Relaxed crystal structures

IrVO3 (P4/nmm), relaxed in r2SCAN+U:
{"group": "P4/nmm", "origin": 2, "cell": {"a": 3.659, "c": 9.681}, "sites": [["Ir", "2a", 0.75, 0.25, 0], ["V", "2c", 0.25, 0.25, 0.2638], ["O", "2c", 0.25, 0.25, 0.4244], ["O", "4f", 0.75, 0.25, 0.2052]]}

IrVO3 (R3c), relaxed in r2SCAN+U:
{"group": "R3c", "cell": {"a": 5.172, "c": 13.617}, "sites": [["Ir", "6a", 0, 0, 0.348], ["V", "6a", 0, 0, 0.159], ["O", "18b", 0.3111, -0.0077, 0.2538]]}

IrVO3 (Pm), relaxed in r2SCAN+U:
{"group": "Pm", "cell": {"a": 4.536, "b": 2.997, "c": 54.889, "beta": 89.79}, "sites": [["V", "1a", 0, 0, 0], ["V", "1b", 0.5065, 0.5, 0.0392], ["Ir", "1a", -0.0115, 0, 0.0809], ["V", "1b", 0.4773, 0.5, 0.1223], ["V", "1a", -0.0247, 0, 0.1617], ["Ir", "1b", 0.4848, 0.5, 0.2032], ["V", "1a", -0.0061, 0, 0.2446], ["V", "1b", 0.4921, 0.5, 0.284], ["Ir", "1a", -0.0201, 0, 0.3254], ["V", "1b", 0.4674, 0.5, 0.3668], ["V", "1a", -0.0343, 0, 0.4062], ["Ir", "1b", 0.4745, 0.5, 0.4476], ["V", "1a", -0.0168, 0, 0.489], ["V", "1b", 0.4815, 0.5, 0.5284], ["Ir", "1a", -0.0312, 0, 0.5698], ["V", "1b", 0.4557, 0.5, 0.6113], ["V", "1a", -0.0457, 0, 0.6507], ["Ir", "1b", 0.462, 0.5, 0.6921], ["V", "1a", -0.0235, 0, 0.7338], ["V", "1b", 0.4669, 0.5, 0.773], ["O", "1a", 0.693, 0, 0.9787], ["O", "1b", 0.1625, 0.5, 0.9811], ["O", "1b", 0.8074, 0.5, 0.0177], ["O", "1a", 0.3021, 0, 0.0231], ["O", "1a", 0.671, 0, 0.0569], ["O", "1b", 0.1823, 0.5, 0.0642], ["O", "1b", 0.7918, 0.5, 0.0977], ["O", "1a", 0.3017, 0, 0.1057], ["O", "1a", 0.6934, 0, 0.138], ["O", "1b", 0.1934, 0.5, 0.1462], ["O", "1b", 0.7987, 0.5, 0.1784], ["O", "1a", 0.2872, 0, 0.1867], ["O", "1a", 0.6827, 0, 0.2197], ["O", "1b", 0.1712, 0.5, 0.228], ["O", "1b", 0.7756, 0.5, 0.2601], ["O", "1a", 0.2753, 0, 0.2685], ["O", "1a", 0.6686, 0, 0.3006], ["O", "1b", 0.1796, 0.5, 0.3089], ["O", "1b", 0.7803, 0.5, 0.3419], ["O", "1a", 0.2912, 0, 0.3502], ["O", "1a", 0.6843, 0, 0.3823], ["O", "1b", 0.1839, 0.5, 0.3907], ["O", "1b", 0.788, 0.5, 0.4228], ["O", "1a", 0.2763, 0, 0.4311], ["O", "1a", 0.6728, 0, 0.4641], ["O", "1b", 0.1611, 0.5, 0.4724], ["O", "1b", 0.765, 0.5, 0.5045], ["O", "1a", 0.2646, 0, 0.5129], ["O", "1a", 0.6574, 0, 0.545], ["O", "1b", 0.1682, 0.5, 0.5533], ["O", "1b", 0.7697, 0.5, 0.5863], ["O", "1a", 0.2805, 0, 0.5946], ["O", "1a", 0.6725, 0, 0.6268], ["O", "1b", 0.1718, 0.5, 0.635], ["O", "1b", 0.7774, 0.5, 0.6673], ["O", "1a", 0.2667, 0, 0.6753], ["O", "1a", 0.6545, 0, 0.7088], ["O", "1b", 0.1425, 0.5, 0.7161], ["O", "1b", 0.7704, 0.5, 0.7499], ["O", "1a", 0.2753, 0, 0.7553], ["O", "1a", 0.626, 0, 0.7919], ["O", "1b", 0.1572, 0.5, 0.7944], ["Ir", "1a", 0.6468, 0, 0.8277], ["Ir", "1b", 0.145, 0.5, 0.8284], ["Ir", "1a", -0.0076, 0, 0.866], ["Ir", "1b", 0.4914, 0.5, 0.8661], ["Ir", "1a", 0.3311, 0, 0.9068], ["Ir", "1b", 0.8289, 0.5, 0.9074], ["Ir", "1a", 0.678, 0, 0.9447], ["Ir", "1b", 0.1785, 0.5, 0.9453]]}

IrV2O6 (P42/mnm), relaxed in r2SCAN+U:
{"group": "P4_2/mnm", "cell": {"a": 4.49, "c": 9.074}, "sites": [["Ir", "2a", 0, 0, 0], ["V", "4e", 0, 0, 0.3352], ["O", "4f", 0.3066, 0.3066, 0], ["O", "8j", 0.2992, 0.2992, 0.3317]]}

IrVO3 (P-1), relaxed in r2SCAN+U:
{"group": "P-1", "cell": {"a": 5.381, "b": 4.514, "c": 35.084, "alpha": 90.94, "beta": 89.96, "gamma": 89.96}, "sites": [["V", "2i", 0.8281, 0.9981, 0.035], ["V", "2i", 0.3288, 0.5095, 0.0354], ["V", "2i", 0.5198, 0.0143, 0.1053], ["V", "2i", 0.0191, 0.5139, 0.105], ["V", "2i", 0.2059, 0.019, 0.1752], ["V", "2i", 0.7062, 0.5241, 0.1754], ["V", "2i", 0.9001, 0.0303, 0.2452], ["V", "2i", 0.3998, 0.533, 0.2451], ["Ir", "2i", 0.586, 0.0401, 0.3178], ["Ir", "2i", 0.0861, 0.5407, 0.3178], ["Ir", "2i", 0.2588, 0.0403, 0.393], ["Ir", "2i", 0.7585, 0.5572, 0.3933], ["Ir", "2i", 0.4994, 0.3028, 0.4721], ["Ir", "2i", 0.9977, 0.2988, 0.4725], ["Ir", "2i", 0.7504, 0.8009, 0.4621], ["Ir", "2i", 0.2508, 0.8156, 0.462], ["O", "2i", 0.6465, 0.7028, 0.0141], ["O", "2i", 0.1464, 0.8006, 0.0139], ["O", "2i", 0.0542, 0.306, 0.0559], ["O", "2i", 0.5539, 0.2088, 0.0557], ["O", "2i", 0.3317, 0.7112, 0.0845], ["O", "2i", 0.8317, 0.8114, 0.0846], ["O", "2i", 0.7399, 0.3147, 0.126], ["O", "2i", 0.2402, 0.2182, 0.1261], ["O", "2i", 0.0195, 0.7195, 0.1547], ["O", "2i", 0.5195, 0.8206, 0.1545], ["O", "2i", 0.4284, 0.3228, 0.1963], ["O", "2i", 0.9283, 0.2282, 0.1962], ["O", "2i", 0.7009, 0.7271, 0.2251], ["O", "2i", 0.201, 0.8314, 0.2252], ["O", "2i", 0.1136, 0.3339, 0.2671], ["O", "2i", 0.6138, 0.2353, 0.2672], ["O", "2i", 0.3833, 0.7274, 0.2952], ["O", "2i", 0.8835, 0.8482, 0.2952], ["O", "2i", 0.7916, 0.3517, 0.3399], ["O", "2i", 0.2914, 0.2352, 0.3397], ["O", "2i", 0.0445, 0.7461, 0.3691], ["O", "2i", 0.5442, 0.8449, 0.3689], ["O", "2i", 0.4831, 0.3322, 0.4153], ["O", "2i", 0.9835, 0.2692, 0.4154]]}

IrVO3 (Pm), relaxed in r2SCAN+U:
{"group": "Pm", "cell": {"a": 4.49, "b": 3.013, "c": 63.025, "beta": 89.81}, "sites": [["Ir", "1a", 0, 0, 0], ["Ir", "1b", 0.5145, 0.5, 0.0372], ["Ir", "1a", 0.0167, 0, 0.0741], ["Ir", "1b", 0.5099, 0.5, 0.1107], ["V", "1a", 0.022, 0, 0.1471], ["V", "1b", 0.521, 0.5, 0.1816], ["V", "1a", 0.0213, 0, 0.2167], ["V", "1b", 0.52, 0.5, 0.2516], ["V", "1a", 0.0185, 0, 0.2867], ["V", "1b", 0.5169, 0.5, 0.3215], ["V", "1a", 0.0151, 0, 0.3567], ["V", "1b", 0.5134, 0.5, 0.3915], ["V", "1a", 0.0116, 0, 0.4266], ["V", "1b", 0.5099, 0.5, 0.4615], ["V", "1a", 0.008, 0, 0.4966], ["V", "1b", 0.5062, 0.5, 0.5315], ["V", "1a", 0.004, 0, 0.5666], ["V", "1b", 0.5018, 0.5, 0.6014], ["V", "1a", -0.0021, 0, 0.6365], ["V", "1b", 0.4956, 0.5, 0.6711], ["Ir", "1a", -0.0203, 0, 0.7075], ["Ir", "1b", 0.4834, 0.5, 0.7441], ["Ir", "1a", -0.022, 0, 0.781], ["Ir", "1b", 0.4619, 0.5, 0.8181], ["O", "1b", 0.2595, 0.5, 0.9905], ["O", "1b", 0.7795, 0.5, 0.0125], ["O", "1a", 0.2899, 0, 0.0254], ["O", "1a", 0.7295, 0, 0.0507], ["O", "1b", 0.2279, 0.5, 0.0607], ["O", "1b", 0.8116, 0.5, 0.0879], ["O", "1a", 0.3097, 0, 0.0967], ["O", "1a", 0.715, 0, 0.1248], ["O", "1b", 0.2031, 0.5, 0.1328], ["O", "1b", 0.799, 0.5, 0.1604], ["O", "1a", 0.3029, 0, 0.1677], ["O", "1a", 0.7006, 0, 0.196], ["O", "1b", 0.1991, 0.5, 0.2024], ["O", "1b", 0.7973, 0.5, 0.2308], ["O", "1a", 0.2969, 0, 0.2375], ["O", "1a", 0.693, 0, 0.2661], ["O", "1b", 0.1926, 0.5, 0.2722], ["O", "1b", 0.7933, 0.5, 0.3008], ["O", "1a", 0.2929, 0, 0.3075], ["O", "1a", 0.6889, 0, 0.3361], ["O", "1b", 0.1886, 0.5, 0.3422], ["O", "1b", 0.7897, 0.5, 0.3708], ["O", "1a", 0.2893, 0, 0.3774], ["O", "1a", 0.6853, 0, 0.406], ["O", "1b", 0.185, 0.5, 0.4122], ["O", "1b", 0.7861, 0.5, 0.4408], ["O", "1a", 0.2857, 0, 0.4474], ["O", "1a", 0.6816, 0, 0.476], ["O", "1b", 0.1814, 0.5, 0.4821], ["O", "1b", 0.7825, 0.5, 0.5107], ["O", "1a", 0.2821, 0, 0.5174], ["O", "1a", 0.6784, 0, 0.546], ["O", "1b", 0.1782, 0.5, 0.5521], ["O", "1b", 0.7792, 0.5, 0.5807], ["O", "1a", 0.2788, 0, 0.5874], ["O", "1a", 0.6777, 0, 0.6159], ["O", "1b", 0.1786, 0.5, 0.6223], ["O", "1b", 0.7781, 0.5, 0.6505], ["O", "1a", 0.2735, 0, 0.6578], ["O", "1a", 0.6748, 0, 0.6854], ["O", "1b", 0.186, 0.5, 0.6934], ["O", "1b", 0.7784, 0.5, 0.7215], ["O", "1a", 0.2796, 0, 0.7302], ["O", "1a", 0.6929, 0, 0.7576], ["O", "1b", 0.1935, 0.5, 0.7675], ["O", "1b", 0.7528, 0.5, 0.7928], ["O", "1a", 0.2409, 0, 0.8056], ["O", "1a", 0.7188, 0, 0.8278], ["Ir", "1b", 0.2916, 0.5, 0.8574], ["Ir", "1a", 0.7923, 0, 0.8587], ["Ir", "1a", 0.1453, 0, 0.8916], ["Ir", "1b", 0.6441, 0.5, 0.8918], ["Ir", "1a", 0.4904, 0, 0.9269], ["Ir", "1b", 0.9867, 0.5, 0.9266], ["Ir", "1b", 0.3373, 0.5, 0.9598], ["Ir", "1a", 0.837, 0, 0.9608]]}

IrV2O6 (P-31m), relaxed in r2SCAN+U:
{"group": "P-31m", "cell": {"a": 4.868, "c": 4.309}, "sites": [["Ir", "1a", 0, 0, 0], ["V", "2d", "1/3", "2/3", 0.5], ["O", "6k", 0.3384, 0, 0.2583]]}

IrVO3 (P-31m), relaxed in r2SCAN:
{"group": "P-31m", "cell": {"a": 4.825, "c": 40.937}, "sites": [["Ir", "1a", 0, 0, 0], ["Ir", "2e", 0, 0, 0.1062], ["Ir", "2e", 0, 0, 0.2124], ["Ir", "2e", 0, 0, 0.3183], ["V", "4h", "1/3", "2/3", 0.0531], ["V", "4h", "1/3", "2/3", 0.1593], ["V", "4h", "1/3", "2/3", 0.2654], ["V", "4h", "1/3", "2/3", 0.3714], ["O", "6k", 0.3408, 0, 0.0276], ["O", "6k", 0.6594, 0, 0.0786], ["O", "6k", 0.3408, 0, 0.1337], ["O", "6k", 0.6592, 0, 0.1847], ["O", "6k", 0.341, 0, 0.2399], ["O", "6k", 0.6583, 0, 0.291], ["O", "6k", 0.3383, 0, 0.3468], ["O", "6k", 0.6325, 0, 0.3988], ["Ir", "6k", 0.6605, 0, 0.4477], ["Ir", "1b", 0, 0, 0.5], ["Ir", "2d", "1/3", "2/3", 0.5]]}

IrVO3 (P21), relaxed in r2SCAN+U:
{"group": "P2_1", "cell": {"a": 4.558, "b": 5.359, "c": 35.045, "beta": 91.27}, "sites": [["Ir", "2a", 0.0372, 0, 0.3182], ["Ir", "2a", 0.0412, 0.3307, 0.3932], ["Ir", "2a", 0.1799, 0.84, 0.5374], ["Ir", "2a", 0.1963, 0.3397, 0.5374], ["Ir", "2a", 0.2998, 0.5932, 0.4721], ["Ir", "2a", 0.308, 0.0917, 0.4721], ["Ir", "2a", 0.4418, 0.3305, 0.6065], ["Ir", "2a", 0.4623, 0.0002, 0.6818], ["V", "2a", 0.0096, 0.3712, 0.1777], ["V", "2a", 0.0112, 0.7905, 0.0345], ["V", "2a", 0.0154, 0.6879, 0.245], ["V", "2a", 0.0242, 0.0871, 0.1078], ["V", "2a", 0.4567, 0.0825, 0.8964], ["V", "2a", 0.483, 0.6826, 0.7536], ["V", "2a", 0.4843, 0.3713, 0.8253], ["V", "2a", 0.4905, 0.7788, 0.9642], ["O", "2a", 0.1534, 0.1997, 0.704], ["O", "2a", 0.1532, 0.5429, 0.6306], ["O", "2a", 0.1728, 0.8825, 0.7745], ["O", "2a", 0.1749, 0.2678, 0.914], ["O", "2a", 0.1782, 0.8968, 0.9857], ["O", "2a", 0.1857, 0.5622, 0.8446], ["O", "2a", 0.1934, 0.06, 0.0562], ["O", "2a", 0.2056, 0.3463, 0.125], ["O", "2a", 0.2185, 0.6563, 0.1972], ["O", "2a", 0.229, 0.9719, 0.2674], ["O", "2a", 0.2315, 0.2969, 0.3398], ["O", "2a", 0.2562, 0.0424, 0.6305], ["O", "2a", 0.2687, 0.6078, 0.4152], ["O", "2a", 0.2793, 0.3826, 0.7738], ["O", "2a", 0.2788, 0.7009, 0.7045], ["O", "2a", 0.2864, 0.061, 0.8452], ["O", "2a", 0.3072, 0.7669, 0.915], ["O", "2a", 0.318, 0.1577, 0.1958], ["O", "2a", 0.3184, 0.3976, 0.984], ["O", "2a", 0.3181, 0.8447, 0.1268], ["O", "2a", 0.3206, 0.5565, 0.0553], ["O", "2a", 0.3317, 0.4717, 0.2675], ["O", "2a", 0.3361, 0.1085, 0.4153], ["O", "2a", 0.3515, 0.7969, 0.3402]]}
